Relaxed structures from a DFT study of the reaction Al(CH3)3(g) → Al(CH3)2* + CH3* (dissociative adsorption) at two bonded surface atoms (bare Si and bare Si) on otherwise H-covered Si(110)

They can include metastable forms and reference structures, such as a clean host or a free molecule. Learned potentials proposed many of the starting structures, and made any amorphous part.

A slab (AlC3H31Si60), relaxed in r2SCAN+rVV10 with the first 24 atoms held:
95
Lattice="11.5311 0 0 0 10.8716 0 0 0 25" pbc="T T F"
H 0 0.499 6
H 3.844 0.499 6
H 7.687 0.499 6
H 1.922 3.578 6
H 5.766 3.578 6
H 9.609 3.578 6
H 0 5.934 6
H 3.844 5.934 6
H 7.687 5.934 6
H 1.922 9.014 6
H 5.766 9.014 6
H 9.609 9.014 6
Si 0 1.359 7.217
Si 3.844 1.359 7.217
Si 7.687 1.359 7.217
Si 1.922 2.718 7.217
Si 5.766 2.718 7.217
Si 9.609 2.718 7.217
Si 0 6.795 7.217
Si 3.844 6.795 7.217
Si 7.687 6.795 7.217
Si 1.922 8.154 7.217
Si 5.766 8.154 7.217
Si 9.609 8.154 7.217
Si 7.686 0.004 9.128
Si 11.528 -0.001 9.13
Si 1.924 4.079 9.124
Si 5.766 4.073 9.137
Si 9.609 4.077 9.129
Si -0.001 5.434 9.128
Si 3.847 5.434 9.128
Si 7.687 5.433 9.13
Si 1.919 9.514 9.131
Si 5.77 9.513 9.13
Si 9.604 9.513 9.131
Si 3.844 10.865 9.13
Si 3.851 1.376 11.046
Si 7.686 1.362 11.046
Si 11.525 1.362 11.046
Si 1.917 2.719 11.042
Si 3.848 6.796 11.043
Si 11.527 6.798 11.042
Si 1.922 8.15 11.045
Si 5.773 8.147 11.042
Si 5.772 2.734 11.078
Si 9.605 2.724 11.05
Si 7.687 6.782 11.055
Si 9.605 8.154 11.052
Si 1.911 4.116 12.93
Si 7.697 0.015 12.967
Si 11.527 0.005 12.965
Si 5.745 4.062 13.029
Si 9.601 4.071 12.979
Si 3.847 5.45 12.967
Si 7.677 5.431 12.987
Si 11.507 5.452 12.969
Si 1.9 9.502 12.969
Si 5.802 9.495 12.965
Si 9.606 9.512 12.973
Si 3.854 10.808 12.953
Si 3.973 1.67 14.485
Si 1.93 2.729 14.839
Si 0.01 1.37 14.875
Si 7.646 1.389 14.862
Si 9.602 2.698 14.889
Si 3.837 6.808 14.879
Si 7.686 6.797 14.9
Si 11.526 6.808 14.889
Si 1.918 8.149 14.886
Si 5.765 8.141 14.886
Si 9.603 8.149 14.889
Si 5.821 2.873 15.106
H 0.053 0.507 16.093
H 7.674 0.484 16.051
H 2.038 3.591 16.051
H 9.618 3.585 16.09
H 0 5.921 16.091
H 3.828 5.925 16.078
H 7.69 5.923 16.111
H 1.924 9.047 16.082
H 5.755 9.039 16.081
H 9.606 9.029 16.096
H 5.091 0.452 17.07
H 3.528 1.295 17.215
C 4.53 1.189 17.657
Al 5.448 2.966 17.761
H 3.346 4.523 17.934
H 7.937 2.145 17.981
H 7.852 3.903 18.114
H 4.821 5.445 18.233
C 7.331 2.973 18.359
C 4.343 4.473 18.379
H 4.372 0.737 18.644
H 7.34 2.891 19.454
H 4.195 4.361 19.461

A slab (AlC3H31Si60), relaxed in r2SCAN+rVV10 with the first 24 atoms held:
95
Lattice="11.5311 0 0 0 10.8716 0 0 0 25" pbc="T T F"
H 0 0.499 6
H 3.844 0.499 6
H 7.687 0.499 6
H 1.922 3.578 6
H 5.766 3.578 6
H 9.609 3.578 6
H 0 5.934 6
H 3.844 5.934 6
H 7.687 5.934 6
H 1.922 9.014 6
H 5.766 9.014 6
H 9.609 9.014 6
Si 0 1.359 7.217
Si 3.844 1.359 7.217
Si 7.687 1.359 7.217
Si 1.922 2.718 7.217
Si 5.766 2.718 7.217
Si 9.609 2.718 7.217
Si 0 6.795 7.217
Si 3.844 6.795 7.217
Si 7.687 6.795 7.217
Si 1.922 8.154 7.217
Si 5.766 8.154 7.217
Si 9.609 8.154 7.217
Si 7.685 0.004 9.128
Si 1.925 4.083 9.12
Si 5.767 4.074 9.141
Si 9.61 4.079 9.13
Si 0 5.438 9.13
Si 3.849 5.436 9.13
Si 7.687 5.433 9.128
Si 1.92 9.512 9.131
Si 5.77 9.511 9.131
Si 9.601 9.511 9.132
Si 3.845 10.863 9.126
Si 11.527 10.868 9.129
Si 3.853 1.372 11.037
Si 7.684 1.361 11.045
Si 11.527 1.364 11.041
Si 1.92 2.718 11.03
Si 9.605 2.723 11.05
Si 3.853 6.795 11.048
Si 11.529 6.807 11.043
Si 5.773 8.151 11.049
Si 5.769 2.731 11.084
Si 7.68 6.775 11.056
Si 1.93 8.156 11.052
Si 9.601 8.153 11.055
Si 1.906 4.118 12.911
Si 0.004 0.01 12.96
Si 7.696 0.02 12.968
Si 9.601 4.072 12.977
Si 3.845 5.444 12.972
Si 7.666 5.416 12.986
Si 11.504 5.456 12.963
Si 1.915 9.52 12.974
Si 5.802 9.494 12.98
Si 9.61 9.522 12.969
Si 3.871 10.838 12.964
Si 5.728 4.034 13.058
Si 4 1.717 14.492
Si 1.938 2.749 14.827
Si 0.029 1.375 14.869
Si 7.67 1.384 14.871
Si 9.619 2.7 14.887
Si 3.832 6.801 14.888
Si 7.7 6.792 14.885
Si 11.528 6.814 14.881
Si 5.77 8.127 14.901
Si 1.922 8.154 14.882
Si 9.607 8.155 14.877
Si 5.853 2.874 15.194
H 7.735 0.455 16.036
H 1.998 3.653 16.007
H 0.073 0.513 16.087
H 9.628 3.585 16.091
H 0.001 5.932 16.087
H 3.794 5.913 16.087
H 7.751 5.904 16.078
H 1.925 9.041 16.085
H 5.76 9.026 16.095
H 9.602 9.025 16.092
H 5.68 6.164 17.565
H 3.391 2.118 17.811
Al 5.611 3.539 17.828
H 7.954 2.322 17.964
H 3.011 3.833 17.993
H 6.649 1.143 18.147
C 3.74 3.059 18.248
C 6.109 5.408 18.228
H 7.189 5.571 18.261
C 6.946 2.172 18.362
H 5.725 5.63 19.233
H 3.685 2.93 19.337
H 7.027 2.258 19.454

A slab (AlC3H31Si60), relaxed in r2SCAN+rVV10 with the first 24 atoms held:
95
Lattice="11.5311 0 0 0 10.8716 0 0 0 25" pbc="T T F"
H 0 0.499 6
H 3.844 0.499 6
H 7.687 0.499 6
H 1.922 3.578 6
H 5.766 3.578 6
H 9.609 3.578 6
H 0 5.934 6
H 3.844 5.934 6
H 7.687 5.934 6
H 1.922 9.014 6
H 5.766 9.014 6
H 9.609 9.014 6
Si 0 1.359 7.217
Si 3.844 1.359 7.217
Si 7.687 1.359 7.217
Si 1.922 2.718 7.217
Si 5.766 2.718 7.217
Si 9.609 2.718 7.217
Si 0 6.795 7.217
Si 3.844 6.795 7.217
Si 7.687 6.795 7.217
Si 1.922 8.154 7.217
Si 5.766 8.154 7.217
Si 9.609 8.154 7.217
Si 3.845 0.005 9.137
Si 7.686 0.001 9.128
Si 1.924 4.077 9.128
Si 5.765 4.073 9.14
Si 9.608 4.079 9.127
Si 0.001 5.432 9.128
Si 3.845 5.433 9.128
Si 7.685 5.433 9.13
Si 1.925 9.515 9.128
Si 5.764 9.515 9.127
Si 9.607 9.514 9.128
Si 0 10.869 9.127
Si 0.002 1.369 11.035
Si 7.686 1.365 11.043
Si 1.925 2.722 11.047
Si 9.609 2.724 11.046
Si -0.001 6.793 11.044
Si 3.846 6.788 11.049
Si 1.922 8.147 11.041
Si 5.764 8.149 11.039
Si 9.608 8.147 11.042
Si 3.846 1.36 11.065
Si 5.765 2.723 11.074
Si 7.683 6.789 11.052
Si 0 0.012 12.948
Si 1.918 9.521 12.946
Si 9.617 9.521 12.946
Si 7.69 10.864 12.947
Si 1.917 4.078 12.969
Si 5.764 4.056 13.024
Si 9.61 4.085 12.968
Si 0.002 5.444 12.971
Si 3.847 5.424 12.968
Si 7.682 5.431 12.978
Si 5.764 9.511 12.951
Si 3.841 10.866 12.985
Si 3.83 1.287 14.945
Si 7.68 1.35 14.853
Si 11.529 1.375 14.859
Si 1.944 2.688 14.858
Si 5.737 2.663 14.938
Si 9.598 2.704 14.865
Si 0.004 6.821 14.881
Si 3.843 6.815 14.858
Si 7.712 6.828 14.868
Si 5.773 8.144 14.857
Si 1.93 8.161 14.853
Si 9.624 8.177 14.866
H 7.734 0.464 16.058
H 11.506 0.477 16.052
H 1.931 3.561 16.076
H 9.59 3.572 16.085
H 0.006 5.957 16.101
H 3.81 5.978 16.096
H 7.749 5.988 16.103
H 1.966 9.043 16.071
H 5.758 9.024 16.064
H 9.619 9.051 16.08
C 5.742 3.592 16.586
H 6.537 4.336 16.638
H 4.789 4.095 16.756
Al 3.673 0.305 17.213
H 5.904 2.87 17.393
H 6.2 10.703 17.696
H 1.494 1.431 18.012
H 1.287 10.566 17.982
C 2.004 0.485 18.215
C 5.25 10.625 18.225
H 5.15 9.591 18.573
H 5.308 0.373 19.127
H 2.208 0.436 19.289
